Relaxed point defects in TaLiAu2O4 (C2/c)

Each is one defect in a periodic cell, named by the atoms that it adds and removes. Nearby atoms may have rearranged, and its site needn't be the most stable one. Unless it was free, the lattice is the bulk crystal's, which may come from another functional.

One Li vacancy (Au40Li19O80Ta20, charge -1), relaxed in r2SCAN:
159
Lattice="1.5104 -12.4661 -5.0687 -11.4781 -6.233 -5.1606 9.5151 3.1165 -10.0916" pbc="T T T"
Ta -0.836 -14.559 -19.053
O -0.343 -14.911 -17.126
O 6.162 -11.805 -17.083
O -0.336 -8.686 -17.132
O -0.272 -11.605 -16.853
Ta -1.588 -10.342 -16.569
Li -1.586 -13.223 -16.533
Au 1.705 -11.718 -16.472
Li 4.917 -10.114 -16.469
Au 1.632 -8.593 -16.498
Li -1.587 -6.999 -16.527
O -2.874 -11.628 -16.07
O 3.62 -8.498 -16.02
O -2.838 -14.927 -15.903
O 3.683 -11.801 -15.865
O -1.109 -10.004 -14.606
O 5.381 -6.895 -14.556
O -1.111 -3.796 -14.59
O -1.057 -13.331 -14.429
O 5.438 -10.206 -14.387
O -1.057 -7.085 -14.445
Au -5.567 -16.338 -14.006
Ta -2.347 -14.618 -13.99
Au 0.932 -13.223 -13.957
Li -2.338 -11.699 -13.998
Au 0.865 -10.103 -13.969
Ta -2.331 -8.393 -13.997
Au 0.926 -6.988 -13.962
Li -2.346 -5.475 -13.984
Au 0.864 -3.874 -13.96
Ta 4.149 -11.496 -13.937
Au 7.432 -10.11 -13.915
Li 4.146 -8.585 -13.94
Au 7.348 -6.997 -13.915
Ta 4.134 -5.265 -13.942
O -3.626 -13.32 -13.526
O 2.86 -10.207 -13.485
O -3.625 -7.101 -13.531
O 2.855 -3.969 -13.479
O -3.594 -10.017 -13.37
O 9.293 -7.158 -13.402
O -3.58 -3.795 -13.376
O 2.901 -6.898 -13.325
O -1.852 -14.921 -12.062
O -1.851 -8.694 -12.061
O 4.648 -11.799 -12.017
O 4.638 -5.569 -12.021
O -1.811 -11.616 -11.912
O 4.677 -8.496 -11.862
O -1.807 -5.383 -11.908
O 4.687 -2.271 -11.859
Au -6.317 -14.828 -11.469
Li -3.096 -13.232 -11.451
Au -6.371 -11.712 -11.472
Ta -3.093 -10.319 -11.454
Au -6.318 -8.598 -11.473
Li -3.092 -6.999 -11.454
Ta -3.089 -4.08 -11.467
Au 0.177 -11.712 -11.429
Li 3.394 -10.114 -11.404
Au 0.125 -8.595 -11.429
Au 6.664 -8.6 -11.378
Ta 3.398 -7.199 -11.399
Au 0.175 -5.481 -11.421
Au 6.617 -5.477 -11.381
Li 3.394 -3.885 -11.398
Au 0.125 -2.361 -11.424
Au 6.674 -2.368 -11.378
Ta 3.411 -0.973 -11.397
Au 6.624 0.752 -11.382
O -4.381 -11.61 -10.996
O -4.376 -5.376 -11
O 2.111 -8.493 -10.946
O 2.117 -2.257 -10.947
O 8.604 0.855 -10.902
O -4.338 -14.918 -10.835
O 2.154 -11.801 -10.794
O -4.342 -8.685 -10.839
O 2.149 -5.573 -10.792
O 8.642 -2.453 -10.742
O -9.056 -13.039 -9.59
O -2.612 -10.017 -9.528
O 3.89 -6.897 -9.483
O -2.608 -3.78 -9.531
O 3.893 -0.666 -9.476
O -8.999 -16.51 -9.449
O -2.565 -13.322 -9.373
O -2.561 -7.096 -9.37
O 3.924 -10.201 -9.326
O 3.921 -3.983 -9.318
Au -7.053 -16.349 -8.938
Ta -3.847 -14.617 -8.915
Au -7.113 -13.213 -8.935
Au -0.577 -13.219 -8.894
Li -3.856 -11.704 -8.917
Ta 2.638 -11.496 -8.866
Au -7.089 -10.092 -8.942
Au -0.633 -10.106 -8.899
Li 2.637 -8.578 -8.857
Ta -3.854 -8.381 -8.92
Au -7.122 -6.986 -8.943
Au -0.566 -6.988 -8.888
Li -3.846 -5.467 -8.923
Ta 2.621 -5.273 -8.856
Au -0.634 -3.868 -8.895
Li 2.645 -2.355 -8.868
Au 5.865 -6.987 -8.848
Au 5.907 -3.876 -8.846
Au 5.871 -0.759 -8.844
O -5.13 -13.329 -8.451
O -5.135 -7.084 -8.464
O 1.354 -10.205 -8.422
O 1.35 -3.961 -8.406
O -5.105 -10.013 -8.308
O -5.101 -3.785 -8.3
O 1.403 -0.662 -8.257
O 1.407 -6.884 -8.247
O 3.137 -11.806 -6.951
O -3.381 -8.685 -6.99
O 3.137 -5.569 -6.953
O -9.82 -8.484 -6.878
O -3.325 -11.608 -6.84
O 3.177 -8.511 -6.784
O -3.32 -5.382 -6.842
O 3.174 -2.262 -6.792
Au -1.336 -11.708 -6.355
Ta -4.615 -10.318 -6.386
Au -7.839 -8.591 -6.404
Au -1.403 -8.597 -6.379
Li -4.615 -6.997 -6.384
Au -7.875 -5.48 -6.406
Au -1.333 -5.479 -6.359
Ta -4.598 -4.085 -6.381
Au -1.386 -2.36 -6.358
Li 1.886 -10.106 -6.313
Ta 1.892 -7.225 -6.285
Li 1.885 -3.885 -6.326
Ta 1.894 -0.966 -6.332
Au 5.116 0.757 -6.314
O 0.575 -8.487 -6.002
O -5.888 -5.374 -5.926
O 0.602 -2.251 -5.882
O -5.864 -8.685 -5.774
O 0.641 -11.789 -5.727
O 0.634 -5.569 -5.723
O -4.11 -3.784 -4.459
O 2.381 -0.661 -4.414
O -4.09 -7.097 -4.308
O 2.404 -3.941 -4.248
Au -2.105 -6.979 -3.828
Li -5.362 -5.471 -3.846
Ta 1.127 -5.268 -3.801
Au -2.127 -3.86 -3.828
Li 1.129 -2.337 -3.796
O -0.145 -3.94 -3.352
O -0.162 -6.806 -3.171
O -6.595 -3.78 -3.228
O -0.115 -0.655 -3.186
Ta 0.373 -0.96 -1.249
